Relaxed structures: Pt(001) on ZrO2(110) (polar orthorhombic hafnia structure)

The metal film is strained to fit the substrate, and the learned potential PET-MAD placed it. DFT then relaxed the substrate's upper half and the film's two nearest planes, with the rest of the film rigid.

The substrate's slab alone (48 O and 24 Zr atoms), relaxed in r2SCAN+rVV10:
72
Lattice="-7.3076 5.0843 0 -7.3076 -5.0843 0 0 0 28.3675" pbc="T T F"
O -6.895 -1.652 5.522
O -9.794 1.207 5.5
O -2.486 1.207 5.5
O -6.895 3.432 5.522
O -9.684 -1.245 5.686
O -2.376 -1.245 5.686
Zr -11.385 0.017 5.941
Zr -4.077 0.017 5.941
Zr -8.015 -0.075 5.969
Zr -0.707 -0.075 5.969
O -13.302 0.846 6.035
O -5.995 0.846 6.035
O -11.787 -1.805 6.818
O -4.48 -1.805 6.818
Zr -9.81 -2.55 7.251
Zr -6.332 -2.519 7.267
Zr -9.81 2.534 7.251
Zr -6.332 2.565 7.267
O -8.114 -3.813 7.598
O -8.113 1.271 7.598
O -8.056 -1.252 7.718
O -10.989 0.742 7.717
O -3.681 0.742 7.717
O -8.056 3.832 7.718
O -5.965 -3.821 9.092
O -10.411 -1.829 9.13
O -3.103 -1.829 9.13
O -5.965 1.264 9.092
O -5.863 -1.271 9.201
O -5.863 3.813 9.201
Zr -7.686 0.022 9.422
Zr -0.378 0.022 9.422
Zr -11.505 -0.018 9.591
Zr -4.197 -0.018 9.591
O -9.514 0.711 10.001
O -2.206 0.711 10.001
O -7.998 -1.832 10.467
O -7.998 3.253 10.467
Zr -6.017 -2.56 10.867
Zr -6.017 2.525 10.867
Zr -9.836 -2.519 11.035
Zr -9.836 2.566 11.035
O -7.113 -4.372 11.326
O -7.113 0.713 11.326
O -11.659 1.272 11.256
O -4.352 1.272 11.256
O -11.557 -1.278 11.364
O -4.249 -1.278 11.364
O -6.529 -1.798 12.742
O -9.466 1.292 12.739
O -2.158 1.292 12.739
O -6.529 3.287 12.742
O -9.409 -1.269 12.859
O -2.101 -1.269 12.859
Zr -11.189 0.025 13.191
Zr -7.71 -0.007 13.206
Zr -3.882 0.025 13.191
Zr -0.402 -0.007 13.206
O -13.042 0.739 13.638
O -5.734 0.739 13.638
O -11.525 -1.693 14.424
O -4.218 -1.693 14.424
Zr -9.507 -2.614 14.488
Zr -6.135 -2.525 14.518
Zr -9.507 2.47 14.488
Zr -6.135 2.56 14.518
O -7.838 -3.786 14.771
O -7.838 1.299 14.771
O -10.629 0.894 14.935
O -3.321 0.894 14.935
O -7.727 -1.333 14.958
O -7.727 3.751 14.958

The strained film alone (36 Pt atoms), relaxed in r2SCAN+rVV10:
36
Lattice="-7.3076 5.0843 0 -7.3076 -5.0843 0 0 0 28.3675" pbc="T T F"
Pt -6.658 -4.412 17.501
Pt -9.094 -2.717 17.501
Pt -5.034 -2.152 17.501
Pt -11.529 -1.022 17.501
Pt -7.47 -0.458 17.501
Pt -3.41 0.107 17.501
Pt -9.906 1.237 17.501
Pt -5.846 1.802 17.501
Pt -8.282 3.497 17.501
Pt -7.063 -2.434 19.293
Pt -3.003 -1.869 19.293
Pt -9.499 -0.739 19.293
Pt -5.439 -0.174 19.293
Pt -1.379 0.391 19.293
Pt -11.935 0.956 19.293
Pt -7.875 1.521 19.293
Pt -3.815 2.086 19.293
Pt -6.251 3.78 19.293
Pt -6.655 -4.409 21.102
Pt -9.091 -2.714 21.102
Pt -5.031 -2.149 21.102
Pt -11.527 -1.019 21.102
Pt -7.467 -0.454 21.102
Pt -3.407 0.111 21.102
Pt -9.903 1.24 21.102
Pt -5.843 1.805 21.102
Pt -8.279 3.5 21.102
Pt -7.061 -2.432 23.065
Pt -3.001 -1.867 23.065
Pt -9.497 -0.737 23.065
Pt -5.437 -0.172 23.065
Pt -1.377 0.393 23.065
Pt -11.933 0.958 23.065
Pt -7.873 1.523 23.065
Pt -3.813 2.088 23.065
Pt -6.249 3.783 23.065
